Relaxed structures from a DFT study of the aqueous cleavage of the Si-F bond of SiH2(SiH3)-F (a cluster model of silicon after a halogen's etch) by water; 3 further explicit waters

They can include metastable forms and fragments. Learned potentials proposed many of the starting structures.

The reactants' complex (1 F, 13 H, 4 O and 2 Si atoms, singlet), relaxed in B3LYP-D4 in a continuum of water:
20
pbc="F F F"
Si 0.166 -2.196 1.901
Si -1.213 -1.702 0.069
F -2.655 -2.463 0.41
O -0.082 3.217 -0.751
O -0.148 1.142 -2.566
O 0.906 -0.479 -0.587
O 1.397 1.664 0.961
H 0.559 -0.946 2.602
H 1.4 -2.893 1.451
H -0.535 -3.075 2.877
H -0.837 -2.324 -1.218
H -1.633 -0.291 -0.056
H -0.2 2.522 -1.445
H -0.978 3.418 -0.438
H 0.232 0.477 -1.946
H -1.035 0.812 -2.774
H 1.708 -0.993 -0.764
H 1.174 0.261 0.024
H 0.939 1.556 1.809
H 0.837 2.294 0.439

The products' complex (1 F, 13 H, 4 O and 2 Si atoms, singlet), relaxed in B3LYP-D4 in a continuum of water:
20
pbc="F F F"
Si 0.574 0.103 2.224
Si 0.836 -1.843 0.928
F 0.087 2.59 -1.167
O 0.589 -1.535 -0.69
O -2.022 1.61 -0.569
O 1.855 0.579 -1.692
O -1.948 -0.872 -1.511
H 0.854 -0.195 3.655
H -0.813 0.629 2.116
H 1.514 1.163 1.771
H -0.168 -2.869 1.303
H 2.194 -2.413 1.148
H 1.093 -0.765 -1.084
H -1.058 -1.195 -1.228
H -2.103 1.561 0.397
H -0.818 2.169 -0.896
H 1.272 1.345 -1.494
H 2.681 0.761 -1.217
H -2.038 0.659 -0.891
H -2.582 -1.483 -1.105

An intermediate (1 F, 13 H, 4 O and 2 Si atoms, singlet), relaxed in B3LYP-D4 in a continuum of water:
20
pbc="F F F"
Si 0.644 0.831 -1.726
Si 1.116 -1.469 -1.684
F 1.771 -1.663 -3.236
O 1.352 0.356 2.191
O 0.269 -1.392 0.399
O -1.07 1.648 2.086
O -2.299 -0.381 0.592
H 0.999 1.444 -3.036
H -0.803 1.078 -1.485
H 1.409 1.545 -0.668
H -0.012 -2.415 -1.819
H 2.287 -1.926 -0.906
H 2.028 0.897 1.755
H 0.536 0.917 2.188
H 0.742 -0.804 1.044
H -0.676 -1.118 0.455
H -1.569 0.996 1.543
H -1.056 2.457 1.553
H -3.006 -0.889 1.022
H -2.663 -0.112 -0.266

An intermediate (1 F, 13 H, 4 O and 2 Si atoms, singlet), relaxed in B3LYP-D4 in a continuum of water:
20
pbc="F F F"
Si -1.828 0.903 2.188
Si 0.392 1.18 1.443
F 1.002 1.43 3.09
O 1.093 -2.128 -2.092
O -0.994 -1.617 -0.832
O 1.792 0.255 -1.984
O -0.168 0.833 -0.327
H -2.086 1.327 3.595
H -2.791 1.652 1.326
H -2.235 -0.532 2.097
H 0.874 2.532 1.04
H 1.278 -0.006 1.285
H 0.176 -2.021 -1.565
H 0.892 -2.391 -3.008
H -1.078 -2.089 0.011
H -0.759 -0.664 -0.594
H 1.482 -1.134 -2.104
H 1.074 0.566 -1.344
H -0.753 1.512 -0.698
H 2.638 0.394 -1.529
